Relaxed crystal structures

Rb2KCoF6 (Fm-3m), relaxed in r2SCAN:
{"group": "Fm-3m", "cell": {"a": 8.667}, "sites": [["Rb", "8c", 0.25, 0.25, 0.25], ["K", "4a", 0, 0, 0], ["Co", "4b", 0.5, 0.5, 0.5], ["F", "24e", 0.2873, 0, 0]]}

RbF3 (R-3m), relaxed in r2SCAN:
{"group": "R-3m", "cell": {"a": 4.641, "c": 15.542}, "sites": [["Rb", "3a", 0, 0, 0], ["F", "3b", 0, 0, 0.5], ["F", "6c", 0, 0, 0.39]]}

RbF3 (R-3m), relaxed in B3LYP:
{"group": "R-3m", "cell": {"a": 4.635, "c": 16.433}, "sites": [["Rb", "3a", 0, 0, 0], ["F", "3b", 0, 0, 0.5], ["F", "6c", 0, 0, 0.3963]]}

RbF (Fm-3m), relaxed in B3LYP:
{"group": "Fm-3m", "cell": {"a": 5.736}, "sites": [["Rb", "4a", 0, 0, 0], ["F", "4b", 0.5, 0.5, 0.5]]}

CsRbPoF6 (F-43m), relaxed in r2SCAN:
{"group": "F-43m", "cell": {"a": 9.207}, "sites": [["Po", "4a", 0, 0, 0], ["Rb", "4c", 0.25, 0.25, 0.25], ["Cs", "4d", 0.75, 0.75, 0.75], ["F", "24f", 0.2322, 0, 0]]}

CsRbScF5 (Pmmm), relaxed in r2SCAN:
{"group": "Pmmm", "cell": {"a": 6.702, "b": 6.302, "c": 4.094}, "sites": [["Sc", "1a", 0, 0, 0], ["Cs", "1d", 0.5, 0, 0.5], ["Rb", "1g", 0, 0.5, 0.5], ["F", "1c", 0, 0, 0.5], ["F", "4y", 0.2089, 0.225, 0]]}

FrRbGaF5 (Pmmm), relaxed in r2SCAN:
{"group": "Pmmm", "cell": {"a": 6.782, "b": 6.137, "c": 3.969}, "sites": [["Ga", "1a", 0, 0, 0], ["Fr", "1d", 0.5, 0, 0.5], ["Rb", "1g", 0, 0.5, 0.5], ["F", "1c", 0, 0, 0.5], ["F", "4y", 0.1938, 0.2166, 0]]}

FrRbHfF6 (F-43m), relaxed in r2SCAN:
{"group": "F-43m", "cell": {"a": 9.167}, "sites": [["Hf", "4a", 0, 0, 0], ["Rb", "4c", 0.25, 0.25, 0.25], ["Fr", "4d", 0.75, 0.75, 0.75], ["F", "24f", 0.2181, 0, 0]]}

FrRbHfF6 (Cm), relaxed in PBEsol:
{"group": "Cm", "cell": {"a": 11.419, "b": 6.476, "c": 6.883, "beta": 119.64}, "sites": [["Fr", "2a", 0, 0, 0], ["Rb", "2a", 0.5148, 0, 0.5177], ["Hf", "2a", 0.2592, 0, 0.7512], ["F", "2a", 0.0785, 0, 0.4746], ["F", "2a", 0.4304, 0, 0.0478], ["F", "4b", 0.1905, 0.2281, 0.8644], ["F", "4b", 0.3317, 0.2089, 0.6231]]}

FrRbHfF6 (R3), relaxed in PBEsol:
{"group": "R3", "cell": {"a": 6.967, "c": 15.101}, "sites": [["Hf", "3a", 0, 0, 0], ["Rb", "3a", 0, 0, 0.2452], ["Fr", "3a", 0, 0, 0.736], ["F", "9b", 0.0471, 0.2512, 0.0787], ["F", "9b", 0.2496, 0.2238, -0.0746]]}

FrRbHfF6 (Cm), relaxed in r2SCAN:
{"group": "Cm", "cell": {"a": 11.324, "b": 6.395, "c": 6.878, "beta": 124.94}, "sites": [["Fr", "2a", 0, 0, 0], ["Rb", "2a", 0.4892, 0, 0.4878], ["Hf", "2a", 0.241, 0, 0.732], ["F", "2a", 0.032, 0, 0.4658], ["F", "2a", 0.443, 0, 0.026], ["F", "4b", 0.197, 0.2315, 0.8772], ["F", "4b", 0.2868, 0.2113, 0.5694]]}

FrRbHfF6 (P3m1), relaxed in r2SCAN:
{"group": "P3m1", "cell": {"a": 6.346, "c": 4.943}, "sites": [["Hf", "1a", 0, 0, 0], ["Rb", "1b", "1/3", "2/3", 0.6795], ["Fr", "1c", "2/3", "1/3", 0.297], ["F", "3d", 0.1536, -0.1536, 0.2208], ["F", "3d", -0.1508, 0.1508, 0.7728]]}

FrRbHfF6 (P63mc), relaxed in r2SCAN:
{"group": "P6_3mc", "cell": {"a": 6.466, "c": 9.938}, "sites": [["Hf", "2b", "1/3", "2/3", 0.25], ["Rb", "2b", "1/3", "2/3", 0.8533], ["Fr", "2a", 0, 0, 0.5896], ["F", "6c", 0.1814, -0.1814, 0.3552], ["F", "6c", 0.4772, -0.4772, 0.1296]]}
